Relaxed crystal structures

Ag3AsS4 (Pmn21), relaxed in PBE:
{"group": "Pmn2_1", "cell": {"a": 7.936, "b": 7.013, "c": 6.678}, "sites": [["As", "2a", 0, 0.82, 0], ["Ag", "2a", 0, 0.1481, 0.4919], ["Ag", "4b", 0.2408, 0.3179, 0.0151], ["S", "2a", 0, 0.816, 0.3329], ["S", "2a", 0, 0.1154, 0.877], ["S", "4b", 0.2695, 0.334, 0.3923]]}

Ag2TeS3 (Cc), relaxed in PBE:
{"group": "Cc", "cell": {"a": 6.91, "b": 11.671, "c": 8, "beta": 113.3}, "sites": [["Te", "4a", 0.891, 0.6372, 0.176], ["Ag", "4a", 0.8574, 0.2886, 0.1573], ["Ag", "4a", 0.9077, 0.9603, 0.1999], ["S", "4a", 0.0005, 0.4686, 0.0697], ["S", "4a", 0.9521, 0.7828, -0.0126], ["S", "4a", 0.5108, 0.6152, 0.0252]]}

Ag2SeS4 (C2), relaxed in PBE:
{"group": "C2", "cell": {"a": 6.006, "b": 7.556, "c": 10.195, "beta": 124.57}, "sites": [["Se", "2a", 0, 0.151, 0], ["S", "4c", 0.2541, 0.9764, 0.209], ["S", "4c", 0.0482, 0.9707, 0.3229], ["Ag", "4c", 0.2567, 0.2113, 0.5116]]}

SeS2 (C2), no spin, relaxed in PBE:
{"group": "C2", "cell": {"a": 9.347, "b": 4.652, "c": 4.622, "beta": 90.35}, "sites": [["Se", "2a", 0, 0.205, 0], ["S", "4c", 0.0793, 0.9049, 0.3448]]}

AgCuS4 (P21/c), relaxed in PBE:
{"group": "P2_1/c", "cell": {"a": 6.04, "b": 6.015, "c": 6.027, "beta": 89.88}, "sites": [["Ag", "2a", 0, 0, 0], ["Cu", "2d", 0.5, 0, 0.5], ["S", "4e", 0.4164, 0.3944, 0.3969], ["S", "4e", 0.1109, 0.589, 0.9091]]}

Ag2Te2S5 (P1), no spin, relaxed in PBE:
{"group": "P1", "cell": {"a": 6.589, "b": 7.429, "c": 6.22, "alpha": 66.36, "beta": 68.81, "gamma": 81.94}, "sites": [["Te", "1a", 0.385, 0.222, 0.225], ["Te", "1a", 0.6081, 0.7755, 0.7316], ["Ag", "1a", 0.7726, 0.3675, 0.4844], ["Ag", "1a", 0.234, 0.6797, 0.4367], ["S", "1a", -0.0397, 0.8736, 0.6465], ["S", "1a", 0.452, 0.1588, 0.6085], ["S", "1a", 0.6186, 0.7546, 0.354], ["S", "1a", 0.7228, 0.3843, 0.9304], ["S", "1a", 0.1466, 0.4986, 0.2186]]}

Ag2Te2S5 (P2), no spin, relaxed in PBE:
{"group": "P2", "cell": {"a": 5.767, "b": 5.6, "c": 8.779, "beta": 100.2}, "sites": [["Ag", "1a", 0, 0, 0], ["Ag", "1c", 0.5, 0.4212, 0], ["Te", "2e", 0.1441, 0.5542, 0.3117], ["S", "1b", 0, 0.2873, 0.5], ["S", "2e", 0.2062, 0.712, 0.8299], ["S", "2e", 0.2976, 0.2162, 0.1968]]}

Ag2TeS4 (C2), relaxed in PBE:
{"group": "C2", "cell": {"a": 8.547, "b": 8.501, "c": 12.508, "beta": 105.85}, "sites": [["Ag", "2a", 0, 0.04, 0], ["Ag", "2a", 0, 0.5397, 0], ["Ag", "4c", 0.2523, 0.2902, 0.0039], ["S", "4c", 0.2899, 0.0376, 0.097], ["Te", "4c", 0.9615, 0.9897, 0.293], ["S", "4c", 0.2013, 0.8378, 0.3816], ["S", "4c", 0.7491, 0.834, 0.3387], ["S", "4c", 0.3186, 0.9384, 0.532]]}
